Relaxed structures: PbSnO3/AgTaO3 on KNb0.5Sb0.5O3(001)

Each layer is strained to the substrate's lattice, and an alloy is one ordered cell. In a superlattice, the layers' middles were held while the interfaces relaxed.

Bulk AgTaO3, strained in its (001) plane, started from a⁻a⁻c⁺ tilts (AgTaO3), relaxed in r2SCAN:
{"group": "Pnma", "cell": {"a": 5.629, "b": 7.788, "c": 5.629}, "sites": [["Ag", "4c", 0.0002, 0.75, 0.4968], ["O", "4c", 0.0001, 0.75, 0.9348], ["O", "8d", 0.2498, 0.5325, 0.2503], ["Ta", "4a", 0, 0, 0]]}

Bulk AgTaO3, strained in its (001) plane, started from a⁻a⁻c⁻ tilts (AgTaO3), relaxed in r2SCAN:
{"group": "C2/c", "cell": {"a": 9.578, "b": 5.629, "c": 5.629, "beta": 125.54}, "sites": [["Ag", "4e", 0, 0.2525, 0.25], ["O", "4e", 0, 0.1867, 0.75], ["O", "8f", 0.2186, 0.4893, 0.2295], ["Ta", "4c", 0.25, 0.25, 0]]}

A superlattice of the two layers (11 Ag, 72 O, 13 Pb, 13 Sn and 11 Ta atoms), relaxed in r2SCAN:
120
Lattice="5.629 0 0 0 5.629 0 0 -0.2135 48.599" pbc="T T T"
Ta 0.013 5.587 0.015
O 4.04 1.119 0.12
O 4.44 3.992 0.067
Ag 5.614 2.753 1.919
O 0.325 5.599 1.931
Ag 2.825 5.559 1.929
O 2.444 2.829 1.971
O 4.336 1.502 3.638
O 4.123 4.316 3.658
Ta 2.829 2.692 3.873
Ta 5.624 5.509 3.912
O 1.514 1.285 4.13
O 1.301 4.115 4.146
O 5.264 0.027 5.841
Ag 0.014 2.762 5.844
O 3.167 2.831 5.839
Ag 2.791 5.577 5.845
O 1.409 1.406 7.535
O 1.406 4.22 7.535
Ta 0 0 7.788
Ta 2.814 2.814 7.788
O 4.223 1.409 8.041
O 4.22 4.223 8.041
O 0.367 0 9.735
Ag 2.833 -0.001 9.735
O 2.447 2.814 9.735
Ag 5.611 2.814 9.735
O 4.223 1.409 11.429
O 4.22 4.223 11.429
Ta 0 0 11.682
Ta 2.814 2.814 11.682
O 1.409 1.406 11.935
O 1.406 4.22 11.935
Ag 2.796 0.001 13.629
O 5.262 0 13.629
Ag 0.018 2.815 13.629
O 3.182 2.815 13.629
O 1.509 1.296 15.315
O 1.297 4.111 15.355
Ta 0.007 0.11 15.571
Ta 2.811 2.919 15.576
O 4.334 1.516 15.806
O 4.104 4.327 15.829
O 0.314 -0.006 17.524
Ag 2.81 0.049 17.5
O 2.481 2.708 17.516
Ag 5.617 2.859 17.526
O 4.263 4.112 19.215
O 4.095 1.258 19.326
Ta 5.613 0.053 19.478
Ta 2.803 2.881 19.471
O 1.459 4.253 19.618
O 1.297 1.445 19.726
O 3.088 2.826 21.424
O 5.374 5.437 21.426
Ag 5.598 2.864 21.541
Pb 2.785 0.097 21.582
O 1.154 1.629 23.197
Sn 5.609 -0.03 23.5
Sn 2.813 2.806 23.504
O 1.694 4.5 23.468
O 3.913 1.093 23.581
O 4.434 3.977 23.791
Pb 2.779 -0.021 25.573
O 0.213 0.136 25.589
O 2.579 2.625 25.592
Pb 0.044 2.721 25.634
O 3.96 4.428 27.547
O 4.509 1.638 27.63
Sn 0.007 -0.051 27.683
Sn 2.811 2.752 27.683
O 1.124 3.884 27.72
O 1.683 1.076 27.864
Pb 2.878 -0.11 29.788
O 3.019 2.836 29.777
Pb 5.573 2.791 29.77
O 5.432 5.466 29.778
O 1.123 1.608 31.777
O 1.692 4.423 31.777
Sn 0 -0.082 31.871
Sn 2.814 2.732 31.871
O 3.937 1.042 31.966
O 4.506 3.857 31.966
O 0.209 -0.099 33.962
Pb 2.753 -0.099 33.962
Pb 0.062 2.716 33.962
O 2.605 2.716 33.962
O 4.506 1.575 35.959
O 3.937 4.39 35.959
Sn 0 -0.115 36.053
O 1.692 1.009 36.148
Sn 2.814 2.7 36.053
O 1.123 3.824 36.148
Pb 2.876 -0.131 38.144
O 5.42 -0.131 38.144
O 3.024 2.683 38.144
Pb 5.567 2.683 38.144
O 1.692 4.349 40.117
Sn 0.002 -0.154 40.239
O 1.122 1.536 40.167
Sn 2.814 2.658 40.237
O 3.943 0.974 40.347
O 4.507 3.783 40.323
Pb 0.052 2.679 42.315
O 2.599 2.728 42.33
O 0.213 5.353 42.335
Pb 2.755 5.408 42.338
O 4.496 1.48 44.272
O 3.93 4.302 44.337
Sn 2.816 2.609 44.42
Sn 5.616 5.43 44.431
O 1.686 0.918 44.509
O 1.128 3.744 44.572
Pb 2.844 -0.17 46.491
O 3.058 2.483 46.499
Pb 5.588 2.625 46.517
O 5.391 5.404 46.527
O 1.216 1.262 48.322
O 1.505 4.121 48.274
Sn 2.797 2.558 48.581
